Relaxed crystal structures

Hf6Os8Be15 (Fm-3m), relaxed in r2SCAN:
{"group": "Fm-3m", "cell": {"a": 11.38}, "sites": [["Hf", "24e", 0.2896, 0, 0], ["Be", "4a", 0, 0, 0], ["Be", "24d", 0, 0.25, 0.25], ["Os", "32f", 0.1265, 0.1265, 0.1265], ["Be", "32f", 0.3213, 0.3213, 0.3213]]}

Hf6Ni8Ir8Si7 (Fm-3m), relaxed in r2SCAN:
{"group": "Fm-3m", "cell": {"a": 11.666}, "sites": [["Hf", "24e", 0.2976, 0, 0], ["Si", "4a", 0, 0, 0], ["Si", "24d", 0, 0.25, 0.25], ["Ir", "32f", 0.1213, 0.1213, 0.1213], ["Ni", "32f", 0.335, 0.335, 0.335]]}

Hf6Ir16Si7 (Fm-3m), relaxed in r2SCAN:
{"group": "Fm-3m", "cell": {"a": 12.017}, "sites": [["Hf", "24e", 0.3006, 0, 0], ["Si", "4a", 0, 0, 0], ["Si", "24d", 0, 0.25, 0.25], ["Ir", "32f", 0.1176, 0.1176, 0.1176], ["Ir", "32f", 0.3385, 0.3385, 0.3385]]}

Hf6Ir8Be8Si7 (Fm-3m), relaxed in r2SCAN:
{"group": "Fm-3m", "cell": {"a": 11.525}, "sites": [["Hf", "24e", 0.2989, 0, 0], ["Si", "4a", 0, 0, 0], ["Si", "24d", 0, 0.25, 0.25], ["Ir", "32f", 0.1251, 0.1251, 0.1251], ["Be", "32f", 0.3287, 0.3287, 0.3287]]}

Hf6Co8Ir8Si7 (Fm-3m), relaxed in r2SCAN:
{"group": "Fm-3m", "cell": {"a": 11.677}, "sites": [["Hf", "24e", 0.2976, 0, 0], ["Si", "4a", 0, 0, 0], ["Si", "24d", 0, 0.25, 0.25], ["Ir", "32f", 0.1204, 0.1204, 0.1204], ["Co", "32f", 0.3287, 0.3287, 0.3287]]}
